Relaxed crystal structures

PbBr2 (Pnnm), relaxed in r2SCAN+rVV10:
{"group": "Pnnm", "cell": {"a": 6.85, "b": 7.072, "c": 4.476}, "sites": [["Pb", "2a", 0, 0, 0], ["Br", "4g", 0.2437, 0.3557, 0]]}

PbBr2 (Pnma), relaxed in r2SCAN+rVV10:
{"group": "Pnma", "cell": {"a": 8.226, "b": 4.255, "c": 10.514}, "sites": [["Pb", "4c", 0.1654, 0.25, 0.1614], ["Br", "4c", 0.8284, 0.25, 0.0513], ["Br", "4c", 0.5107, 0.25, 0.8145]]}

Pb2IBr2Cl (Pmc21), relaxed in r2SCAN+rVV10:
{"group": "Pmc2_1", "cell": {"a": 4.382, "b": 9.974, "c": 8.424}, "sites": [["Pb", "2a", 0, 0.8999, 0.163], ["Pb", "2b", 0.5, 0.5928, 0.8093], ["Br", "2a", 0, 0.8082, 0.8313], ["Cl", "2b", 0.5, 0.6944, 0.1359], ["Br", "2b", 0.5, 0.9353, 0.5033], ["I", "2a", 0, 0.5931, 0.478]]}

Pb2IBr2Cl (Pmc21), relaxed in optB88-vdW:
{"group": "Pmc2_1", "cell": {"a": 4.378, "b": 10.16, "c": 8.515}, "sites": [["Pb", "2a", 0, 0.92, 0.16], ["Pb", "2b", 0.5, 0.6057, 0.8214], ["Cl", "2a", 0, 0.811, 0.8403], ["Br", "2b", 0.5, 0.7029, 0.1544], ["Br", "2b", 0.5, 0.9242, 0.4966], ["I", "2a", 0, 0.5841, 0.4946]]}

Pb2IBr2Cl (Pmc21), relaxed in r2SCAN+rVV10:
{"group": "Pmc2_1", "cell": {"a": 4.708, "b": 9.515, "c": 8.076}, "sites": [["Pb", "2a", 0, 0.8686, 0.2317], ["Pb", "2b", 0.5, 0.6671, 0.748], ["Cl", "2a", 0, 0.8271, 0.8653], ["Br", "2b", 0.5, 0.688, 0.1451], ["Br", "2b", 0.5, 0.9256, 0.5416], ["I", "2a", 0, 0.5897, 0.4808]]}

Pb2IBr2Cl (Pmn21), relaxed in r2SCAN+rVV10:
{"group": "Pmn2_1", "cell": {"a": 4.363, "b": 8.37, "c": 10.064}, "sites": [["Pb", "2a", 0, 0.9358, 0.108], ["Pb", "2a", 0, 0.4142, 0.3014], ["Br", "2a", 0, 0.5928, 0.0159], ["Cl", "2a", 0, 0.0984, 0.407], ["I", "2a", 0, 0.2357, 0.796], ["Br", "2a", 0, 0.7529, 0.6408]]}
